Relaxed structures from a DFT study of these cases:
- the reaction Mg* + 2 HCl(g) + 2 CO(g) → Mg vacancy holding 2 H + MgCl2(CO)2(g) at a top Mg atom (originally bonded to 5 O) on bare MgO(100)
- the etch reaction MgO(s) + 2 HCl(g) + 2 CO(g) → MgCl2(CO)2(g) + H2O(g) of bulk MgO (Fm-3m)
- a top Mg atom (originally bonded to 5 O) carrying 2 Cl and 1 CO (the surface has 2 H on its O atoms) on bare MgO(100)

They can include metastable forms and reference structures, such as a clean host or a free molecule. Learned potentials proposed many of the starting structures, and made any amorphous part.

A slab (C2Cl2H2Mg48O50), relaxed in r2SCAN+rVV10 with the first 32 atoms held:
104
Lattice="11.8655 0 0 0 11.8655 0 0 0 25" pbc="T T F"
O 1.464 1.476 6
O 4.431 1.476 6
O 7.397 1.476 6
O 10.364 1.476 6
Mg 2.948 2.96 6.04
Mg 5.915 2.96 6.04
Mg 8.881 2.96 6.04
Mg 11.847 2.96 6.04
O 1.464 4.442 6
O 4.431 4.442 6
O 7.397 4.442 6
O 10.364 4.442 6
Mg 2.948 5.926 6.04
Mg 5.915 5.926 6.04
Mg 8.881 5.926 6.04
Mg 11.847 5.926 6.04
O 1.464 7.408 6
O 4.431 7.408 6
O 7.397 7.408 6
O 10.364 7.408 6
Mg 2.948 8.892 6.04
Mg 5.915 8.892 6.04
Mg 8.881 8.892 6.04
Mg 11.847 8.892 6.04
O 1.464 10.375 6
O 4.431 10.375 6
O 7.397 10.375 6
O 10.364 10.375 6
Mg 2.948 11.859 6.04
Mg 5.915 11.859 6.04
Mg 8.881 11.859 6.04
Mg 11.847 11.859 6.04
O 2.958 0.006 8.131
Mg 1.474 1.481 8.117
Mg 4.466 1.5 8.087
Mg 10.361 1.471 8.121
O 2.951 2.963 8.132
O 5.92 2.954 8.067
O 11.853 2.961 8.117
Mg 7.373 4.407 8.087
Mg 10.359 4.44 8.121
Mg 1.464 4.455 8.105
O 2.94 5.934 8.119
O 5.911 5.923 8.131
O 8.868 5.915 8.131
O 11.842 5.933 8.112
Mg 1.462 7.412 8.112
Mg 4.418 7.41 8.105
Mg 7.392 7.399 8.117
Mg 10.366 7.41 8.108
O 2.941 8.897 8.112
O 5.913 8.886 8.117
O 8.885 8.882 8.115
O 11.846 8.893 8.115
Mg 1.463 10.373 8.108
Mg 4.434 10.38 8.121
Mg 7.402 10.378 8.121
Mg 10.365 10.374 8.116
O 8.879 11.86 8.144
O 11.857 11.855 8.115
Mg 7.366 1.508 8.197
O 8.875 2.954 8.168
Mg 4.465 4.409 8.171
O 5.92 11.864 8.168
O 1.5 1.482 10.243
O 4.392 1.468 10.231
O 10.421 1.461 10.215
Mg 2.903 3.045 10.189
Mg 11.863 2.962 10.198
O 1.432 4.458 10.23
O 7.405 4.482 10.231
O 10.364 4.467 10.212
Mg 11.844 5.93 10.193
Mg 2.919 5.955 10.202
Mg 5.829 5.971 10.189
Mg 8.925 5.969 10.201
O 1.455 7.419 10.235
O 4.416 7.441 10.23
O 7.392 7.373 10.243
O 10.366 7.416 10.233
Mg 2.943 8.895 10.193
Mg 5.912 8.876 10.198
Mg 8.878 8.877 10.189
Mg 11.85 8.889 10.197
O 7.413 10.319 10.214
O 1.458 10.373 10.233
O 4.407 10.376 10.212
O 10.385 10.355 10.24
Mg 2.904 11.814 10.201
Mg 8.929 11.809 10.242
Mg 11.863 11.861 10.188
H 5.046 2.174 10.34
Mg 9.009 2.938 10.291
H 6.7 3.829 10.343
O 4.359 4.515 10.287
Mg 5.936 11.73 10.291
O 7.462 1.411 10.395
Mg 7.088 1.785 12.24
C 5.439 3.424 12.739
C 9.245 11.523 12.671
Cl 5.82 0.031 12.958
Cl 8.838 3.058 12.957
O 4.779 4.072 13.377
O 9.684 11.119 13.625

A slab (C2Cl2H2Mg48O50), relaxed in r2SCAN+rVV10 with the first 32 atoms held:
104
Lattice="11.8655 0 0 0 11.8655 0 0 0 25" pbc="T T F"
O 1.464 1.476 6
O 4.431 1.476 6
O 7.397 1.476 6
O 10.364 1.476 6
Mg 2.948 2.96 6.04
Mg 5.915 2.96 6.04
Mg 8.881 2.96 6.04
Mg 11.847 2.96 6.04
O 1.464 4.442 6
O 4.431 4.442 6
O 7.397 4.442 6
O 10.364 4.442 6
Mg 2.948 5.926 6.04
Mg 5.915 5.926 6.04
Mg 8.881 5.926 6.04
Mg 11.847 5.926 6.04
O 1.464 7.408 6
O 4.431 7.408 6
O 7.397 7.408 6
O 10.364 7.408 6
Mg 2.948 8.892 6.04
Mg 5.915 8.892 6.04
Mg 8.881 8.892 6.04
Mg 11.847 8.892 6.04
O 1.464 10.375 6
O 4.431 10.375 6
O 7.397 10.375 6
O 10.364 10.375 6
Mg 2.948 11.859 6.04
Mg 5.915 11.859 6.04
Mg 8.881 11.859 6.04
Mg 11.847 11.859 6.04
O 2.958 0.006 8.131
Mg 1.475 1.481 8.117
Mg 4.466 1.5 8.087
Mg 10.361 1.471 8.121
O 2.951 2.963 8.132
O 5.919 2.954 8.068
O 11.852 2.961 8.117
Mg 7.373 4.407 8.088
Mg 10.359 4.44 8.121
Mg 1.463 4.455 8.105
O 2.94 5.934 8.119
O 5.911 5.922 8.132
O 8.868 5.915 8.131
O 11.842 5.933 8.112
Mg 1.462 7.412 8.111
Mg 4.418 7.41 8.105
Mg 7.392 7.399 8.117
Mg 10.366 7.41 8.108
O 2.941 8.897 8.112
O 5.913 8.887 8.117
O 8.885 8.882 8.115
O 11.846 8.893 8.115
Mg 1.464 10.373 8.107
Mg 4.434 10.38 8.121
Mg 7.403 10.378 8.121
Mg 10.365 10.374 8.116
O 8.879 11.86 8.145
O 11.857 11.854 8.115
O 5.92 -0.001 8.168
Mg 7.366 1.508 8.197
O 8.875 2.954 8.168
Mg 4.465 4.409 8.172
O 1.501 1.482 10.243
O 4.393 1.469 10.232
O 10.421 1.46 10.215
Mg 2.903 3.046 10.189
Mg 11.863 2.962 10.198
O 1.432 4.458 10.229
O 7.405 4.482 10.231
O 10.364 4.467 10.212
Mg 11.844 5.93 10.193
Mg 2.919 5.955 10.202
Mg 5.828 5.971 10.189
Mg 8.925 5.969 10.201
O 1.455 7.419 10.235
O 4.416 7.442 10.229
O 7.392 7.373 10.243
O 10.366 7.415 10.233
Mg 2.943 8.895 10.193
Mg 5.912 8.876 10.198
Mg 8.878 8.876 10.188
Mg 11.85 8.889 10.197
O 7.413 10.318 10.214
O 1.458 10.373 10.233
O 4.407 10.376 10.212
O 10.385 10.354 10.239
Mg 2.904 11.814 10.2
Mg 8.929 11.809 10.243
Mg 11.863 11.861 10.188
H 5.048 2.175 10.337
Mg 9.009 2.937 10.292
H 6.699 3.829 10.344
O 4.359 4.515 10.287
Mg 5.936 11.73 10.292
O 7.462 1.411 10.395
Mg 7.089 1.784 12.24
C 5.437 3.418 12.737
C 9.254 11.525 12.665
Cl 5.821 0.029 12.957
Cl 8.84 3.056 12.956
O 4.774 4.062 13.377
O 9.703 11.124 13.616
